Relaxed structures from a DFT study of one Co atom on free-standing graphene with a divacancy rebuilt as three pentagons and three heptagons

They can include metastable forms and reference structures, such as a clean host or a free molecule. Learned potentials proposed many of the starting structures, and made any amorphous part.

A slab (C70Co, net moment 3 μB), relaxed in r2SCAN+rVV10:
71
Lattice="14.7285 0 0 -7.3642 12.7552 0 0 0 14" pbc="T T F"
C -0.001 0.001 6.088
C 3.753 0.698 6.245
C 6.211 0.706 6.245
C 8.7 0.71 6.238
C 11.243 0.721 6.234
C 2.437 1.212 6.239
C 4.965 1.407 6.247
C 7.444 1.413 6.241
C 9.948 1.418 6.238
C 12.457 1.506 6.239
C -0.171 2.718 6.24
C 2.365 2.659 6.234
C 4.905 2.807 6.244
C 7.387 2.833 6.243
C 9.844 2.846 6.244
C 12.246 2.903 6.247
C 1.118 3.379 6.235
C 3.616 3.431 6.239
C 6.137 3.527 6.244
C -1.274 3.601 6.248
C 8.603 3.553 6.244
C 11.026 3.599 6.249
C 1.161 4.848 6.239
C 3.627 4.865 6.241
C 6.122 4.941 6.246
C -1.266 5.004 6.249
C 8.58 4.982 6.245
C 11.01 5.027 6.248
C 2.398 5.575 6.241
C 4.863 5.602 6.246
C -2.496 5.733 6.248
C -0.024 5.653 6.244
C 7.348 5.676 6.246
C 9.781 5.742 6.244
C 2.418 7.014 6.245
C -0.016 7.079 6.243
C 7.34 7.104 6.247
C -2.501 7.154 6.243
C 9.762 7.181 6.24
C -1.242 7.815 6.242
C 1.216 7.774 6.244
C -3.738 7.891 6.239
C 8.525 7.908 6.241
C -1.226 9.228 6.241
C 1.239 9.202 6.243
C -3.748 9.326 6.238
C 8.482 9.377 6.237
C -2.459 9.949 6.242
C 0.023 9.923 6.241
C 2.48 9.91 6.244
C 4.882 9.854 6.25
C 7.194 10.037 6.243
C -4.999 10.099 6.234
C 5.093 11.25 6.241
C -2.399 11.349 6.246
C 0.08 11.343 6.24
C 2.584 11.338 6.238
C -4.926 11.543 6.238
C -1.153 12.05 6.244
C 1.336 12.046 6.237
C 3.878 12.035 6.235
C -3.611 12.058 6.244
C 1.501 0.002 6.257
C -0.751 1.302 6.256
C 4.869 7.023 6.252
C 3.645 7.729 6.251
C 6.098 7.751 6.253
C 3.662 9.158 6.251
C 6.09 9.156 6.251
C 6.613 11.457 6.261
Co 7.36 12.749 7.912

A slab (C70Co), relaxed in r2SCAN+rVV10:
71
Lattice="14.7285 0 0 -7.3642 12.7552 0 0 0 14" pbc="T T F"
C 0.023 0.042 6.161
C 1.493 0.019 6.157
C 3.751 0.697 6.154
C 6.209 0.706 6.153
C 8.7 0.711 6.154
C 11.245 0.722 6.155
C 2.427 1.208 6.156
C -0.732 1.304 6.158
C 4.96 1.405 6.154
C 7.441 1.413 6.154
C 9.946 1.42 6.154
C 12.474 1.5 6.157
C -0.17 2.707 6.157
C 2.361 2.657 6.156
C 4.904 2.806 6.154
C 7.386 2.83 6.154
C 9.845 2.846 6.153
C 12.25 2.897 6.156
C 1.118 3.375 6.156
C 3.614 3.431 6.155
C 6.134 3.524 6.154
C -1.274 3.598 6.155
C 8.603 3.552 6.154
C 11.03 3.595 6.154
C 1.162 4.847 6.155
C 3.625 4.861 6.155
C 6.122 4.939 6.155
C -1.266 5 6.154
C 8.582 4.979 6.155
C 11.012 5.022 6.154
C 2.395 5.571 6.154
C 4.864 5.6 6.155
C -2.495 5.731 6.154
C -0.024 5.651 6.154
C 7.348 5.673 6.156
C 9.782 5.738 6.155
C 2.416 7.013 6.153
C 4.87 7.019 6.156
C -0.017 7.075 6.153
C 7.341 7.098 6.159
C -2.499 7.152 6.154
C 9.766 7.178 6.156
C 3.641 7.728 6.155
C 6.099 7.738 6.162
C -1.244 7.813 6.153
C 1.214 7.773 6.153
C -3.737 7.891 6.155
C 8.531 7.908 6.157
C -1.227 9.228 6.153
C 1.236 9.201 6.153
C 3.649 9.152 6.159
C 6.093 9.152 6.156
C -3.745 9.324 6.154
C 8.502 9.367 6.159
C 0.019 9.923 6.153
C 2.474 9.907 6.155
C 4.877 9.853 6.154
C -2.46 9.95 6.153
C -4.999 10.101 6.155
C 7.207 10.051 6.163
C 0.076 11.342 6.153
C 2.581 11.343 6.155
C 5.099 11.268 6.163
C -2.404 11.351 6.154
C 6.631 11.488 6.181
C -4.94 11.554 6.156
C -1.159 12.049 6.153
C 1.331 12.048 6.154
C 3.86 12.048 6.159
C -3.618 12.059 6.155
Co 6.044 10.482 7.847

A slab (C70Co, net moment 1 μB), relaxed in r2SCAN+rVV10:
71
Lattice="14.7285 0 0 -7.3642 12.7552 0 0 0 14" pbc="T T F"
C 0.049 0.002 6.253
C 1.502 0.003 6.281
C 3.752 0.696 6.287
C 6.206 0.706 6.285
C 8.693 0.71 6.281
C 11.223 0.717 6.252
C 2.432 1.209 6.293
C -0.721 1.297 6.31
C 4.962 1.406 6.29
C 7.438 1.414 6.288
C 9.933 1.423 6.287
C 12.473 1.5 6.312
C -0.165 2.717 6.343
C 2.366 2.654 6.312
C 4.905 2.806 6.305
C 7.385 2.832 6.303
C 9.841 2.847 6.316
C 1.121 3.377 6.335
C 3.616 3.43 6.317
C 6.136 3.526 6.313
C 8.604 3.553 6.316
C 11.032 3.598 6.348
C 1.163 4.849 6.343
C 3.628 4.863 6.334
C 6.122 4.94 6.332
C 8.581 4.983 6.332
C 2.399 5.575 6.34
C 4.865 5.6 6.343
C -0.022 5.653 6.35
C 7.349 5.675 6.338
C 9.783 5.742 6.34
C 2.42 7.015 6.343
C -0.014 7.08 6.339
C -2.499 7.155 6.341
C 9.763 7.181 6.338
C -1.241 7.815 6.332
C 1.218 7.773 6.334
C -3.736 7.893 6.332
C 8.527 7.907 6.342
C -1.227 9.229 6.312
C 1.24 9.203 6.318
C 3.668 9.159 6.349
C -3.747 9.326 6.316
C 8.483 9.378 6.335
C -2.459 9.95 6.304
C 0.022 9.924 6.303
C 2.477 9.909 6.318
C 7.2 10.038 6.346
C -4.998 10.103 6.312
C -2.401 11.349 6.29
C 0.074 11.341 6.288
C 2.569 11.333 6.289
C 5.11 11.256 6.309
C -4.93 11.546 6.293
C 6.643 11.462 6.312
C -1.158 12.049 6.285
C 1.329 12.045 6.282
C 3.859 12.04 6.254
C -3.612 12.059 6.287
C 12.253 2.909 6.365
C -1.271 3.599 6.364
C -1.265 5.007 6.362
C 11.013 5.025 6.35
C -2.492 5.733 6.356
C 4.872 7.023 6.358
C 7.341 7.102 6.35
C 3.649 7.73 6.353
C 6.099 7.749 6.363
C 6.093 9.156 6.366
C 4.889 9.846 6.364
Co 5.553 12.74 7.748

A slab (C70Co, net moment 3 μB), relaxed in r2SCAN+rVV10:
71
Lattice="14.7285 0 0 -7.3642 12.7552 0 0 0 14" pbc="T T F"
Co 8.258 11.185 6.25
C 3.748 0.704 7.639
C 6.207 0.713 7.648
C 4.964 1.413 7.642
C 4.866 7.03 7.642
C 3.641 7.736 7.636
C 6.093 7.761 7.645
C 3.656 9.162 7.63
C 6.078 9.162 7.629
C 2.476 9.914 7.646
C 4.879 9.86 7.627
C 5.088 11.26 7.65
C -3.612 12.071 7.64
C -0.028 0.049 7.747
C 1.479 0.03 7.691
C 8.699 0.716 7.669
C 11.244 0.728 7.688
C 2.432 1.221 7.659
C -0.753 1.307 7.72
C 7.442 1.418 7.662
C 9.945 1.423 7.686
C 12.46 1.508 7.709
C -0.174 2.716 7.71
C 2.36 2.664 7.666
C 4.902 2.812 7.651
C 7.384 2.838 7.671
C 9.841 2.85 7.699
C 12.244 2.906 7.718
C 1.111 3.381 7.689
C 3.613 3.437 7.657
C 6.134 3.533 7.662
C -1.277 3.603 7.718
C 8.602 3.557 7.691
C 11.025 3.6 7.715
C 1.158 4.852 7.684
C 3.624 4.87 7.658
C 6.118 4.946 7.665
C -1.268 5.005 7.715
C 8.579 4.985 7.699
C 11.009 5.027 7.72
C 2.393 5.579 7.664
C 4.861 5.608 7.654
C -2.496 5.733 7.721
C -0.027 5.656 7.698
C 7.345 5.681 7.682
C 9.78 5.74 7.716
C 2.413 7.018 7.654
C -0.019 7.082 7.69
C 7.338 7.105 7.68
C -2.499 7.153 7.717
C 9.763 7.178 7.721
C -1.245 7.817 7.701
C 1.213 7.777 7.667
C -3.736 7.888 7.723
C 8.526 7.896 7.711
C -1.229 9.233 7.687
C 1.236 9.207 7.66
C -3.739 9.318 7.716
C 8.493 9.367 7.746
C 0.02 9.928 7.669
C -2.459 9.951 7.688
C -4.996 10.083 7.75
C 7.189 10.059 7.687
C 0.076 11.348 7.661
C 2.58 11.343 7.655
C -2.404 11.358 7.657
C 6.6 11.489 7.685
C -4.942 11.557 7.692
C 1.333 12.05 7.662
C 3.876 12.041 7.662
C -1.159 12.055 7.653

A slab (C70Co, net moment 1 μB), relaxed in r2SCAN+rVV10:
71
Lattice="14.7285 0 0 -7.3642 12.7552 0 0 0 14" pbc="T T F"
Co 5.555 12.743 6.251
C 12.256 2.913 7.635
C -1.267 3.604 7.635
C -1.262 5.011 7.637
C 11.016 5.03 7.649
C -2.489 5.738 7.643
C -0.019 5.658 7.65
C 4.875 7.027 7.644
C 3.652 7.734 7.649
C 6.103 7.753 7.638
C 6.097 9.161 7.636
C 4.893 9.851 7.638
C 0.053 0.007 7.746
C 1.506 0.008 7.718
C 3.756 0.701 7.712
C 6.21 0.71 7.715
C 8.696 0.715 7.72
C 11.227 0.721 7.749
C 2.436 1.213 7.706
C -0.717 1.302 7.69
C 4.966 1.41 7.709
C 7.441 1.418 7.713
C 9.936 1.427 7.714
C 12.477 1.505 7.689
C -0.161 2.722 7.657
C 2.369 2.659 7.687
C 4.909 2.811 7.695
C 7.389 2.836 7.698
C 9.845 2.852 7.684
C 1.124 3.381 7.664
C 3.62 3.434 7.683
C 6.14 3.531 7.687
C 8.608 3.558 7.684
C 11.035 3.603 7.652
C 1.167 4.853 7.657
C 3.632 4.867 7.666
C 6.126 4.945 7.668
C 8.585 4.987 7.667
C 2.403 5.579 7.66
C 4.869 5.605 7.658
C 7.353 5.68 7.662
C 9.787 5.746 7.659
C 2.423 7.019 7.658
C -0.011 7.085 7.662
C 7.345 7.107 7.65
C -2.496 7.16 7.658
C 9.766 7.185 7.66
C -1.238 7.82 7.668
C 1.221 7.777 7.667
C -3.732 7.897 7.666
C 8.531 7.912 7.657
C -1.224 9.233 7.688
C 1.244 9.207 7.684
C 3.671 9.163 7.653
C -3.744 9.33 7.683
C 8.487 9.383 7.664
C 0.025 9.928 7.698
C 2.481 9.913 7.685
C -2.455 9.954 7.695
C 7.204 10.042 7.655
C -4.994 10.108 7.687
C 0.077 11.346 7.713
C 2.572 11.338 7.714
C 5.113 11.261 7.693
C -2.397 11.353 7.709
C 6.647 11.466 7.688
C -4.927 11.55 7.706
C 1.332 12.05 7.721
C 3.863 12.044 7.749
C -3.608 12.063 7.712
C -1.154 12.054 7.715

A slab (C70), relaxed in r2SCAN+rVV10:
70
Lattice="14.7285 0 0 -7.3642 12.7552 0 0 0 14" pbc="T T F"
C 3.759 0.678 6.999
C 6.218 0.688 7.005
C 8.713 0.694 7.005
C 11.262 0.703 6.999
C 2.429 1.182 6.996
C -0.735 1.276 6.994
C 4.969 1.386 7.002
C 7.454 1.395 7.007
C 9.961 1.401 7.003
C 12.484 1.481 6.997
C 2.368 2.635 6.997
C -0.164 2.679 6.996
C 4.913 2.789 7.003
C 7.397 2.814 7.007
C 9.854 2.827 7.005
C 12.258 2.885 6.999
C 1.125 3.353 6.998
C 3.622 3.411 7.001
C 6.142 3.51 7.006
C 8.613 3.534 7.007
C -1.265 3.579 6.999
C 11.04 3.579 7.003
C 1.17 4.826 7.001
C 3.635 4.846 7.001
C 6.13 4.924 7.005
C -1.257 4.981 7.003
C 8.59 4.967 7.007
C 11.021 5.01 7.005
C -0.014 5.633 7.003
C 2.406 5.555 7.001
C 4.873 5.585 7.002
C -2.487 5.713 7.005
C 7.357 5.661 7.005
C 9.79 5.727 7.006
C 2.427 6.997 7.002
C 4.879 7.008 6.999
C -2.492 7.138 7.007
C -0.005 7.059 7.006
C 7.35 7.09 7.001
C 9.77 7.167 7.005
C 3.657 7.714 6.999
C 6.108 7.741 6.998
C -1.235 7.798 7.007
C 1.226 7.755 7.005
C -3.729 7.877 7.005
C 8.533 7.896 7.001
C 3.677 9.144 6.997
C 6.101 9.144 6.994
C -1.219 9.211 7.007
C 1.251 9.187 7.005
C -3.74 9.311 7.003
C 8.489 9.37 6.997
C 4.896 9.84 6.994
C -2.452 9.932 7.005
C 0.034 9.907 7.007
C 2.492 9.895 7.001
C 7.203 10.041 6.994
C -4.995 10.089 6.999
C 5.121 11.242 6.994
C -2.393 11.335 7.003
C 0.091 11.326 7.006
C 2.598 11.322 7.001
C -4.932 11.536 6.997
C 6.63 11.453 6.993
C -3.604 12.042 6.999
C -1.145 12.034 7.005
C 1.349 12.029 7.005
C 3.897 12.021 6.997
C -5.864 12.741 6.994
C 7.372 12.737 6.993
